Relaxed structures: amorphous Hf50Al25La20Ta5 oxide

A learned potential made each cell by melting and quenching, and DFT then relaxed it at 0 K.

A cell of the glass, with its volume free (Al9Hf18La7O65Ta2), relaxed in r2SCAN+rVV10:
101
Lattice="10.9604 0 0 0 10.9604 0 0 0 10.9604" pbc="T T T"
O 0.556 8.447 0.006
O 7.47 10.355 0.043
O 9.17 2.11 0.069
O 9.877 4.766 0.114
O 5.197 9.327 0.277
Hf 9.235 0.144 0.489
Al 8.466 3.719 0.483
O 0.281 0.074 0.698
O 1.604 2.257 0.687
O 2.877 10.007 0.808
Al 3.808 8.443 1.118
O 6.953 2.829 1.226
O 9.677 7.073 1.332
Hf 6.838 8.818 1.414
O 4.266 3.503 1.498
Hf 2.063 3.988 1.504
Hf 1.204 9.476 1.707
Al 0.53 1.463 1.913
O 0.773 5.564 1.861
Al 9.981 5.469 2.081
O 8.917 9.606 2.11
O 5.081 7.771 2.192
O 2.454 7.957 2.214
O 8.697 4.247 2.271
O 9.593 1.075 2.426
O 1.407 0.304 2.939
Hf 8.022 2.388 2.948
O 0.503 2.997 2.893
O 7.513 7.56 3.016
Al 9.367 7.935 2.965
O 6.101 9.971 3.029
O 2.733 4.457 3.409
O 0.161 8.719 3.404
Al 9.167 10.6 3.632
O 6.204 2.444 3.69
Hf 4.556 3.624 3.666
O 9.948 6.281 3.695
La 1.771 6.582 3.929
O 3.939 1.256 3.978
O 5.552 5.254 4.073
Hf 5.528 8.156 4.111
O 7.827 0.641 4.179
Hf 5.732 0.442 4.402
Al 2.322 0.709 4.369
La 7.909 5.564 4.519
O 8.967 3.03 4.647
O 9.027 9.003 4.659
Hf 0.06 3.099 4.935
O 10.225 0.281 4.972
O 3.904 7.361 5.077
O 1.792 2.118 5.325
Hf 0.14 9.373 5.387
O 5.118 9.777 5.405
O 1.955 10.256 5.368
O 6.684 7.448 5.656
O 4.35 3.437 5.776
O 0.547 4.785 5.838
O 1.028 7.562 5.989
Hf 8.65 1.368 6.129
O 6.442 1.361 6.197
O 7.165 4.296 6.347
O 9.121 6.735 6.413
La 5.035 5.678 6.521
Hf 8.176 8.543 6.558
O 10.437 2.228 6.68
Al 5.332 2.456 6.908
La 3.366 9.099 6.864
O 8.146 10.552 6.881
Hf 2.587 2.862 7.059
Hf 10.852 6.212 7.153
O 10.213 8.964 7.208
O 3.953 1.511 7.498
O 2.934 4.762 7.64
O 8.249 2.196 8.073
Ta 7.68 4.199 8.146
O 9.626 4.63 8.149
O 4.222 7.187 8.135
O 5.832 3.389 8.289
O 7.091 6.017 8.408
O 7.242 8.595 8.448
O 1.727 9.911 8.579
O 1.705 2.205 8.679
O 4.787 9.907 8.661
La 6.865 0.173 8.833
O 1.071 6.709 8.809
La 10.504 2.55 9.088
Hf 10.953 9.186 9.099
Hf 3.009 5.886 9.354
Al 7.952 7.208 9.385
O 9.684 7.32 9.366
O 9.77 10.735 9.496
Hf 5.307 8.2 9.598
La 2.997 0.524 9.946
O 4.466 4.721 10.117
O 7.298 4.106 10.174
O 5.111 1.654 10.271
O 3.656 7.403 10.602
O 1.752 5.036 10.675
Hf 0.087 6.428 10.773
O 6.945 7.461 10.782
Ta 5.502 3.346 10.864

A cell of the glass, with its volume free (Al9Hf18La7O65Ta2), relaxed in r2SCAN+rVV10:
101
Lattice="10.8521 0 0 0 10.8521 0 0 0 10.8521" pbc="T T T"
O 9.151 0.465 0.299
O 3.515 7.595 0.473
O 6.57 1.614 0.713
O 2.72 4.338 0.726
Hf 1.297 0.586 0.828
La 4.792 5.55 0.796
Hf 8.106 8.166 0.9
La 9.801 4.421 0.984
Hf 4.646 0.904 1.08
O 0.43 6.38 1.441
O 4.642 9.729 1.387
O 4.67 2.978 1.45
O 1.941 9.618 1.507
O 7.374 10.136 1.738
O 8.556 6.39 1.877
O 6.226 7.653 1.946
O 9.653 9.014 1.877
Al 3.318 8.569 1.954
O 2.795 1.283 2.218
O 8.499 2.417 2.317
O 6.518 4.693 2.256
Hf 9.106 0.417 2.382
O 0.213 0.665 2.517
O 0.825 3.958 2.515
Hf 6.524 2.736 2.589
Hf 2.964 3.282 2.64
Al 1.511 5.827 2.705
O 5.597 0.815 3.113
O 3.21 5.349 3.103
O 2.087 7.593 3.132
Hf 6.118 9.475 3.243
Hf 7.012 6.364 3.353
O 4.244 8.6 3.557
La 10.004 7.465 3.658
O 4.551 3.074 3.954
O 7.59 8.238 3.992
La 1.792 10.165 4.056
Al 0.44 3.921 4.313
O 0.683 5.673 4.341
O 8.753 0.371 4.351
O 1.998 3.062 4.5
O 8.433 5.604 4.568
O 5.334 6.133 4.554
Hf 3.434 7.007 4.638
O 6.724 2.974 4.822
O 9.851 3.072 4.85
O 0.159 8.912 5.052
O 3.349 0.658 5.244
Hf 5.267 1.2 5.201
O 6.06 10.204 5.177
Hf 4.967 4.329 5.521
O 0.801 0.796 5.664
Hf 8.313 4.02 5.778
Hf 9.645 1.092 5.926
O 3.011 8.363 5.986
Ta 2.198 2.097 6.152
O 3.482 5.564 6.319
O 4.028 2.787 6.494
O 0.792 3.226 6.713
Al 10.635 8.92 6.739
O 8.309 2.249 6.877
O 6.453 4.642 6.888
O 9.345 10.112 6.889
O 5.608 0.8 7.258
La 7.093 9.646 7.346
O 9.442 4.712 7.397
O 7.741 7.266 7.636
O 10.377 7.41 7.569
O 1.193 9.556 7.584
Al 2.727 8.591 7.692
O 2.316 1.272 8.033
Al 2.961 5.585 8.057
O 10.511 1.301 8.247
O 5.271 8.149 8.177
Hf 6.087 6.295 8.418
Al 0.997 0.164 8.515
Hf 10.78 3.574 8.538
Ta 9.188 6.37 8.612
O 2.311 7.125 8.558
Hf 4.208 0.717 8.662
O 1.937 4.264 8.652
La 6.91 2.919 8.771
O 3.446 9.654 8.942
O 4.415 5.239 9.02
O 7.763 0.68 9.081
O 4.621 2.562 9.347
O 7.622 5.247 9.325
Al 9.365 1.209 9.603
O 10.537 5.276 9.675
O 9.168 2.963 9.771
Hf 2.769 3.135 10.068
O 0.668 10.357 10.09
O 5.407 10.846 10.119
O 9.316 7.532 10.18
Hf 4.999 8.739 10.212
O 7.115 9.199 10.245
O 6.009 6.964 10.323
O 0.869 2.44 10.469
O 3.064 1.06 10.593
La 0.907 7.88 10.592
Al 7.28 0.1 10.766

A cell of the glass, with its volume free (Al9Hf18La7O65Ta2), relaxed in r2SCAN+rVV10:
101
Lattice="10.8295 0 0 0 10.8295 0 0 0 10.8295" pbc="T T T"
O 9.687 4.715 0.085
Hf 5.779 10.825 0.077
O 3.699 0.197 0.224
O 1.464 2.101 0.193
O 4.423 5.239 0.3
O 6.084 1.84 0.548
O 7.033 4.794 0.546
O 4.101 7.831 0.485
O 10.664 9.569 0.932
Hf 2.733 6.324 1.02
Hf 10.753 0.762 1.083
La 3.84 2.36 1.545
Al 5.67 5.433 1.591
Hf 8.564 5.238 1.777
O 2.295 4.551 1.879
O 8.963 0.378 2.047
La 8.56 8.85 2.009
La 3.072 9.508 1.987
O 5.966 10.098 1.954
O 1.641 0.495 2.158
O 6.97 6.575 2.36
O 9.851 6.574 2.529
O 10.65 2.301 2.603
O 1.958 7.399 2.6
O 5.264 3.959 2.706
O 4.414 6.275 2.745
O 8.25 3.709 2.962
O 4.25 0.649 3.284
O 6.774 1.58 3.385
Hf 8.912 1.703 3.524
Hf 3.272 4.763 3.609
O 2.89 2.751 3.747
O 10.48 8.949 3.733
O 4.543 8.938 3.846
Ta 5.874 10.734 3.784
Hf 1.251 1.502 3.917
Hf 0.383 7.126 3.891
O 7.136 9.021 3.965
Hf 5.896 7.27 4.155
Hf 6.525 3.549 4.261
O 10.283 0.688 4.636
O 6.665 5.426 4.798
O 1.848 5.599 4.759
O 1.971 10.558 4.754
O 7.491 0.176 5.311
O 8.465 2.847 5.315
Al 0.09 9.92 5.278
O 4.244 4.442 5.374
Hf 3.229 9.055 5.411
O 10.093 6.252 5.524
O 1.201 2.627 5.63
O 4.147 7.172 5.585
O 1.228 8.274 5.631
Al 7.714 9.243 5.804
O 4.813 10.614 5.823
O 6.769 7.71 5.935
O 6.024 2.484 5.968
O 9.469 9.074 6.136
La 3.547 2.283 6.193
Al 7.565 1.647 6.297
La 10.496 3.99 6.439
Hf 3.015 5.753 6.452
Hf 10.478 7.489 7.046
O 0.563 10.729 7.026
La 6.89 5.722 7.176
O 1.228 5.987 7.318
O 3.378 9.191 7.392
O 6.889 9.689 7.471
O 3.047 4.056 7.569
O 8.513 1.549 7.761
Ta 5.058 10.402 7.788
O 8.624 7.206 7.996
Al 1.875 10.042 8.043
O 3.174 0.608 8.187
O 0.338 2.748 8.398
O 8.667 4.627 8.427
O 1.122 8.424 8.363
Hf 10.199 0.772 8.474
O 5.784 4.17 8.6
O 3.531 6.568 8.664
O 5.794 0.943 8.797
Al 1.658 6.58 9.023
O 9.517 9.706 8.958
O 10.677 6.57 9.113
Hf 7.603 8.634 9.112
O 6.288 7.062 9.199
Hf 3.97 4.372 9.323
O 5.118 9.3 9.372
Al 9.116 5.957 9.541
O 1.175 10.777 9.613
Al 4.68 7.573 9.684
La 7.392 2.943 9.791
Al 2.63 1.102 9.885
O 3.628 2.589 9.942
O 1.88 4.998 10.018
Hf 10.735 8.518 10.116
Hf 0.422 3.542 10.185
O 9.791 1.738 10.346
O 8.879 7.476 10.607
O 1.594 7.495 10.666
O 7.492 9.82 10.682

A cell of the glass, with its volume free (Al9Hf18La8O64Ta), relaxed in r2SCAN+rVV10:
100
Lattice="10.818 0 0 0 10.818 0 0 0 10.818" pbc="T T T"
O 5.345 1.935 0.041
O 2.296 2.098 0.208
O 0.286 0.467 0.265
Hf 0.248 5.846 0.314
Hf 7.527 5.124 0.373
O 8.748 9.666 0.384
Hf 4.986 10.783 0.548
O 7.43 7.309 0.599
O 4.729 8.474 0.575
O 0.074 7.957 0.737
O 7.391 3.167 0.854
O 2.987 10.573 1.107
O 10.658 3.265 1.177
La 8.856 1.136 1.543
O 9.343 5.592 1.65
Hf 5.66 7.048 1.873
O 1.308 5.939 2.031
O 6.153 0.408 2.11
O 3.726 3.878 2.171
O 6.556 5.285 2.239
La 2.148 8.33 2.204
La 1.864 1.826 2.498
La 8.971 7.887 2.502
La 5.927 2.968 2.795
O 3.948 6.804 2.848
Hf 10.141 4.323 3.09
O 10.505 1.224 3.159
O 6.63 8.088 3.236
O 8.492 3.11 3.292
Hf 2.698 5.143 3.323
O 8.65 10.233 3.297
O 1.255 3.802 3.584
O 0.183 8.828 3.55
O 3.973 1.516 3.804
O 9.969 6.138 4.163
O 3.978 9.568 4.311
La 6.492 10.181 4.281
O 2.001 7.167 4.431
Hf 10.294 10.56 4.447
O 1.568 0.149 4.553
O 6.943 1.771 4.781
Al 8.641 2.429 4.979
Ta 3.335 0.37 5.135
O 10.114 3.463 5.094
O 3.603 4.979 5.142
Hf 0.184 7.472 5.229
La 4.162 7.374 5.404
O 9.279 8.786 5.622
O 9.303 0.91 5.873
O 5.15 0.699 6.293
O 2.837 1.987 6.289
Al 6.338 2.054 6.441
O 6.222 6.364 6.444
O 5.626 8.971 6.361
O 5.644 3.662 6.529
O 8.051 3.062 6.679
O 0.646 6.138 6.66
Hf 3.618 3.807 6.831
Hf 10.6 4.257 6.77
O 0.512 8.898 6.923
O 3.021 10.37 7.087
O 9.045 5.439 7.298
Al 6.616 7.832 7.341
Al 9.499 9.236 7.349
O 1.71 4.136 7.404
Hf 7.063 4.841 7.467
O 7.61 9.345 7.763
O 2.934 7.669 7.852
Al 1.975 9.164 7.859
Al 2.984 1.225 7.966
Hf 8.926 1.463 7.972
Hf 5.516 10.365 8.015
O 6.797 1.309 8.065
O 10.296 2.912 8.275
O 3.911 5.349 8.399
Hf 1.867 5.946 8.38
O 9.893 10.612 8.432
O 3.968 2.615 8.46
O 7.45 6.75 8.664
Al 9.284 6.437 8.766
O 5.541 8.352 8.767
O 1.511 1.239 8.887
O 9.382 8.257 8.974
O 0.205 6.598 9.175
O 6.778 4.034 9.315
O 3.938 0.115 9.351
O 1.668 9.504 9.578
Hf 4.24 7.174 9.79
O 8.582 1.732 9.945
Hf 7.503 8.671 9.913
O 1.345 4.405 9.995
O 6.421 10.362 9.995
Al 6.899 2.393 10.063
Hf 0.465 2.585 10.144
O 9.23 5.271 10.089
Hf 10.542 9.506 10.246
Al 2.2 0.311 10.35
O 2.469 6.649 10.43
La 3.843 3.816 10.456
O 5.347 5.858 10.812

A cell of the glass, with its volume free (Al9Hf18La7O65Ta2), relaxed in r2SCAN+rVV10:
101
Lattice="10.936 0 0 0 10.936 0 0 0 10.936" pbc="T T T"
Al 1.584 4.379 0.023
Hf 7.243 2.87 0.122
O 8.727 6.963 0.06
Al 1.846 1.844 0.251
O 5.941 6.229 0.275
O 4.5 9.288 0.277
La 2.064 9.55 0.323
O 0.129 5.237 0.399
O 5.232 3.423 0.736
O 0.686 7.772 0.843
O 0.874 0.611 0.927
O 6.287 1.087 0.904
Hf 4.486 5.233 1.166
O 2.265 3.241 1.275
O 6.797 8.706 1.541
Hf 9.528 4.405 1.587
Hf 4.629 1.708 1.673
O 7.468 4.741 1.703
Hf 7.45 6.756 1.683
O 8.943 10.646 1.696
O 8.554 2.543 1.941
Hf 4.821 8.927 2.214
O 9.572 6.246 2.489
O 4.677 6.817 2.488
O 3.74 10.888 2.456
O 2.728 8.416 2.58
Hf 0.343 7.242 2.698
O 0.049 3.457 2.791
La 10.46 0.888 2.854
O 1.841 5.682 2.857
O 3.917 4.05 2.956
O 5.666 2.177 3.337
Al 7.424 2.411 3.304
Ta 1.899 3.703 3.334
O 10.568 8.995 3.253
La 8.053 9.606 3.525
O 2.25 1.82 3.643
O 7.432 7.2 3.671
O 5.751 9.853 3.741
Al 2.932 0.213 4.012
Hf 3.068 7.031 4.017
O 8.166 1.151 4.198
O 7.263 3.831 4.356
Hf 5.204 3.879 4.571
O 1.094 7.425 4.702
O 1.617 10.238 4.747
O 4.344 5.669 4.921
O 4.354 8.189 5.048
Al 0.07 9.195 5.034
Al 8.369 6.833 5.064
O 9.985 10.718 5.14
O 1.859 4.091 5.169
O 9.3 5.39 5.309
Al 5.286 9.743 5.464
O 9.344 8.212 5.587
O 3.903 10.892 5.552
O 4.216 2.888 5.896
O 7.066 10.177 5.937
Hf 8.547 0.743 6.143
Hf 8.18 3.942 6.224
O 7.166 7.011 6.42
O 9.518 2.468 6.485
Hf 5.059 6.762 6.466
O 6.113 4.718 6.587
La 0.207 6.092 6.647
O 6.989 2.182 6.806
Hf 2.261 10.495 6.782
O 2.884 6.792 6.939
O 0.669 9.186 6.88
Hf 2.384 3.102 6.981
O 1.491 1.279 7.085
O 5.406 8.831 7.124
Hf 7.655 8.771 7.311
O 0.78 4.072 7.533
Hf 5.432 3.107 7.712
O 9.029 10.301 7.797
O 8.891 4.736 7.913
O 3.611 4.437 8.066
Al 10.389 9.196 8.14
O 3.886 1.938 8.233
O 9.525 7.618 8.281
O 5.017 6.665 8.532
O 3.196 10.195 8.603
Ta 2.987 6.209 8.747
La 10.042 2.87 8.854
O 1.047 6.25 8.991
La 7.349 5.914 9.243
O 6.985 8.446 9.182
Hf 4.903 8.821 9.225
Al 4.119 0.628 9.303
O 6.415 3.674 9.344
O 5.656 10.763 9.288
O 3.1 7.869 9.647
O 0.102 9.138 9.743
O 8.292 1.557 9.967
O 1.205 2.934 9.982
Hf 10.583 7.143 10.216
O 8.885 4.044 10.612
O 3.04 5.339 10.692
La 7.725 10.38 10.725
O 3.407 1.086 10.86

A cell of the glass, with its volume free (Al9Hf18La7O65Ta2), relaxed in r2SCAN+rVV10:
101
Lattice="10.8946 0 0 0 10.8946 0 0 0 10.8946" pbc="T T T"
O 6.567 2.798 0
O 8.001 9.387 0.268
O 4.424 3.763 0.5
O 4.125 6.478 0.451
La 0.181 7.554 0.455
Al 10.808 0.804 0.679
Hf 2.505 2.207 0.812
O 2.398 8.682 0.912
La 5.79 0.467 1.121
O 10.705 9.913 1.136
O 2.167 4.153 1.251
O 8.323 3.996 1.391
O 5.264 8.562 1.421
O 9.144 1.204 1.576
Hf 6.223 3.922 1.733
Al 3.67 7.698 1.671
O 3.641 0.932 1.752
Hf 8.882 9.984 2.028
O 0.899 1.504 2.111
O 10.696 5.946 2.097
Al 9.378 4.842 2.556
O 2.723 6.549 2.727
La 1.929 10.244 2.662
O 6.183 2.325 2.751
Hf 1.445 4.977 2.872
O 7.061 10.345 2.865
O 8.913 8.262 2.989
O 5.971 5.466 3.067
O 10.665 3.765 3.181
La 6.359 8.096 3.462
Hf 10.253 1.859 3.553
O 3.742 8.644 3.657
O 10.193 10.674 3.708
O 0.955 8.322 3.802
O 8.473 5.138 4.016
O 2.678 3.416 4.062
Al 2.381 7.392 4.331
Hf 10.069 8.756 4.631
La 6.887 0.811 4.794
O 4.494 0.865 4.838
O 1.568 5.68 4.833
O 8.747 2.205 4.894
Hf 6.398 5.16 5.049
O 2.222 10.658 5.015
O 0.611 2.106 5.074
Ta 3.851 2.595 5.256
O 5.575 3.314 5.348
O 7.458 6.963 5.392
O 5.887 9.284 5.526
O 8.451 9.682 5.527
Al 9.059 5.633 5.618
Hf 3.909 9.725 5.628
O 4.977 6.229 5.844
Hf 1.244 3.978 5.94
O 9.989 7.113 5.867
O 2.904 7.949 6.016
O 10.21 4.347 6.168
Hf 0.919 0.48 6.325
O 0.219 9.47 6.334
O 3.298 4.306 6.623
O 7.794 4.669 6.596
O 2.621 2.08 6.683
Hf 7.432 8.509 6.756
Hf 8.74 2.822 6.877
O 7.224 1.485 7.093
Hf 3.6 6.397 7.28
O 10.353 1.695 7.411
O 4.25 10.597 7.399
O 1.541 6.317 7.529
Hf 0.043 7.884 7.592
O 1.163 3.734 8.1
O 9.159 8.771 8.077
O 1.499 0.249 8.175
Al 3.223 3.303 8.189
O 7.307 6.937 8.154
O 6.786 9.715 8.337
Hf 5.725 0.66 8.41
O 4.935 2.597 8.498
O 10.121 6.04 8.575
O 4.201 7.736 8.604
Al 0.834 5.325 8.804
O 8.685 3.595 8.989
Hf 0.664 1.854 9.123
O 3.799 4.835 9.094
Ta 8.229 5.618 9.119
O 0.775 8.508 9.297
Hf 8.52 10.13 9.425
La 2.803 9.725 9.508
O 2.58 2.533 9.693
O 7.402 0.889 9.799
Al 5.349 3.748 9.819
O 6.455 5.131 9.839
O 9.902 0.629 9.918
O 4.8 10.835 10.043
La 5.882 7.59 10.203
O 1.512 5.777 10.322
O 8.545 6.56 10.646
Hf 8.593 2.436 10.701
O 1.506 0.625 10.752
O 10.717 2.686 10.814
Al 3.134 5.122 10.837
